Relaxed structures: P63/mmc Ru(0001) on Fm-3m CdO(100)

5 cells of Ru(0001) on 3 of CdO(100), with [1-100] along [001]; the film is strained by +4.6% and +0.7% in the plane and −1.1% along its normal. The learned potential PET-MAD placed the film on the substrate, for up to three pairs of terminations. DFT then relaxed up to 6 Å on each side of the interface, with the rest of the substrate held and the rest of the film rigid, and the same atoms of each slab alone.

The interface (Cd30O30Ru30), relaxed in r2SCAN+rVV10:
90
Lattice="3.3274 3.3274 0 -6.6548 3.3274 0 0 0 48" pbc="T T F"
Cd -1.663 1.662 7.06
O -3.328 3.326 7.052
O 0 3.326 7.052
O 3.327 3.326 7.052
Cd -4.99 4.989 7.06
Cd -1.663 4.989 7.06
O -1.668 1.662 9.396
O 1.66 1.662 9.396
Cd -3.33 3.325 9.383
Cd -0.003 3.325 9.383
Cd 3.325 3.325 9.383
O -1.668 4.989 9.396
O 0 0 11.724
Cd -1.664 1.664 11.724
Cd 1.664 1.664 11.724
O -3.327 3.327 11.724
O 0 3.327 11.724
Cd -1.664 4.991 11.724
Cd 0 0 14.077
O -1.664 1.664 14.077
O 1.664 1.664 14.077
Cd -3.327 3.327 14.077
Cd 0 3.327 14.077
O -1.664 4.991 14.077
O 0 0 16.43
Cd -1.664 1.664 16.43
Cd 1.664 1.664 16.43
O -3.327 3.327 16.43
O 0 3.327 16.43
Cd -1.664 4.991 16.43
Cd 0 0 18.782
O -1.664 1.664 18.782
O 1.664 1.664 18.782
Cd -3.327 3.327 18.782
Cd 0 3.327 18.782
O -1.664 4.991 18.782
O 0 0 21.135
Cd -1.664 1.664 21.135
Cd 1.664 1.664 21.135
O -3.327 3.327 21.135
O 0 3.327 21.135
Cd -1.664 4.991 21.135
Cd 0 0 23.488
O -1.664 1.664 23.488
O 1.664 1.664 23.488
Cd -3.327 3.327 23.488
Cd 0 3.327 23.488
O -1.664 4.991 23.488
Cd -1.668 1.661 25.78
Cd -4.981 4.985 25.803
Cd -1.672 5.002 25.804
O -0.033 0.037 25.892
O -3.292 3.295 25.891
O -0.003 3.327 25.871
Cd -0.028 3.303 28.103
O 1.65 1.691 28.169
Cd -3.376 3.379 28.177
O -1.641 4.978 28.174
Cd -3.278 6.612 28.178
O -1.722 1.621 28.791
Ru -4.697 4.732 30.488
Ru -1.917 5.288 30.493
Ru -0.749 0.783 30.646
Ru -2.541 2.584 30.648
Ru 0.026 3.355 30.77
Ru -5.731 3.55 32.529
Ru -3.108 4.254 32.53
Ru 1.604 2.843 32.635
Ru -0.479 4.93 32.636
Ru -1.104 2.223 32.714
Ru -0.618 0.652 34.72
Ru -2.679 2.721 34.718
Ru 0.032 3.361 34.729
Ru -4.633 4.649 34.712
Ru -2.014 5.356 34.708
Ru -1.098 2.234 36.821
Ru 1.564 2.9 36.821
Ru -5.757 3.565 36.821
Ru -3.095 4.231 36.821
Ru -0.433 4.896 36.821
Ru -0.643 0.69 38.946
Ru -2.639 2.687 38.946
Ru 0.023 3.352 38.946
Ru -4.636 4.683 38.946
Ru -1.974 5.348 38.946
Ru -1.104 2.228 40.969
Ru 1.558 2.894 40.969
Ru -5.762 3.559 40.969
Ru -3.1 4.225 40.969
Ru -0.438 4.89 40.969

The strained slab of P63/mmc Ru(0001) alone (Ru30), relaxed in r2SCAN+rVV10:
30
Lattice="3.3274 3.3274 0 -6.6548 3.3274 0 0 0 24" pbc="T T F"
Ru -0.651 0.688 6.838
Ru -2.648 2.685 6.838
Ru 0.014 3.35 6.838
Ru -4.644 4.681 6.838
Ru -1.982 5.347 6.838
Ru -1.102 2.229 8.837
Ru 1.56 2.894 8.837
Ru -5.76 3.56 8.837
Ru -3.098 4.225 8.837
Ru -0.436 4.891 8.837
Ru -0.663 0.687 10.945
Ru -2.659 2.683 10.945
Ru 0.003 3.349 10.945
Ru -4.655 4.68 10.945
Ru -1.994 5.345 10.945
Ru -1.102 2.232 13.043
Ru 1.56 2.898 13.043
Ru -5.76 3.563 13.043
Ru -3.099 4.229 13.043
Ru -0.437 4.894 13.043
Ru -0.646 0.688 15.168
Ru -2.643 2.685 15.168
Ru 0.019 3.35 15.168
Ru -4.639 4.681 15.168
Ru -1.977 5.347 15.168
Ru -1.107 2.226 17.191
Ru 1.554 2.892 17.191
Ru -5.766 3.557 17.191
Ru -3.104 4.223 17.191
Ru -0.442 4.888 17.191
